Relaxed crystal structures

MoB3 (R-3m), relaxed in r2SCAN:
{"group": "R-3m", "cell": {"a": 5.204, "c": 9.359}, "sites": [["Mo", "6c", 0, 0, 0.1648], ["B", "18f", 0.3349, 0, 0]]}

MoOs3 (P63/mmc), relaxed in r2SCAN:
{"group": "P6_3/mmc", "cell": {"a": 5.511, "c": 4.37}, "sites": [["Mo", "2c", "1/3", "2/3", 0.25], ["Os", "6h", 0.8337, 0.6674, 0.25]]}

MoZn3 (Pm-3m), relaxed in revTPSS:
{"group": "Pm-3m", "cell": {"a": 3.802}, "sites": [["Mo", "1a", 0, 0, 0], ["Zn", "3c", 0, 0.5, 0.5]]}

MoBe3 (R-3m), relaxed in r2SCAN:
{"group": "R-3m", "cell": {"a": 4.394, "c": 20.731}, "sites": [["Mo", "3a", 0, 0, 0], ["Mo", "6c", 0, 0, 0.1446], ["Be", "3b", 0, 0, 0.5], ["Be", "6c", 0, 0, 0.3342], ["Be", "18h", 0.165, 0.835, 0.252]]}

MoRu3 (P63/mmc), relaxed in r2SCAN:
{"group": "P6_3/mmc", "cell": {"a": 5.463, "c": 4.324}, "sites": [["Mo", "2c", "1/3", "2/3", 0.25], ["Ru", "6h", 0.8333, 0.6666, 0.25]]}

MoCr3 (Cmcm), relaxed in r2SCAN:
{"group": "Cmcm", "cell": {"a": 5.998, "b": 8.494, "c": 4.241}, "sites": [["Mo", "4c", 0, 0.1294, 0.25], ["Cr", "4c", 0, 0.6207, 0.25], ["Cr", "8g", 0.2504, 0.3754, 0.25]]}

MoCr3 (Cmcm), relaxed in LDA:
{"group": "Cmcm", "cell": {"a": 5.764, "b": 8.17, "c": 4.065}, "sites": [["Mo", "4c", 0, 0.129, 0.25], ["Cr", "4c", 0, 0.6204, 0.25], ["Cr", "8g", 0.2444, 0.3763, 0.25]]}

MoRh3 (P63/mmc), relaxed in r2SCAN:
{"group": "P6_3/mmc", "cell": {"a": 5.461, "c": 4.337}, "sites": [["Mo", "2c", "1/3", "2/3", 0.25], ["Rh", "6h", 0.8332, 0.6664, 0.25]]}

MoPt3 (Pmmn), relaxed in r2SCAN:
{"group": "Pmmn", "origin": 2, "cell": {"a": 4.566, "b": 5.485, "c": 4.853}, "sites": [["Mo", "2a", 0.25, 0.25, 0.1615], ["Pt", "2b", 0.25, 0.75, 0.1482], ["Pt", "4e", 0.25, 0.5006, 0.662]]}

MoNi3 (Pmmn), relaxed in r2SCAN:
{"group": "Pmmn", "origin": 2, "cell": {"a": 4.196, "b": 4.973, "c": 4.42}, "sites": [["Mo", "2a", 0.25, 0.25, 0.1542], ["Ni", "2b", 0.25, 0.75, 0.1667], ["Ni", "4e", 0.25, -0.0012, 0.6593]]}

MoPd3 (R-3m), relaxed in r2SCAN:
{"group": "R-3m", "cell": {"a": 2.767, "c": 27.151}, "sites": [["Mo", "3a", 0, 0, 0], ["Pd", "3b", 0, 0, 0.5], ["Pd", "6c", 0, 0, 0.252]]}
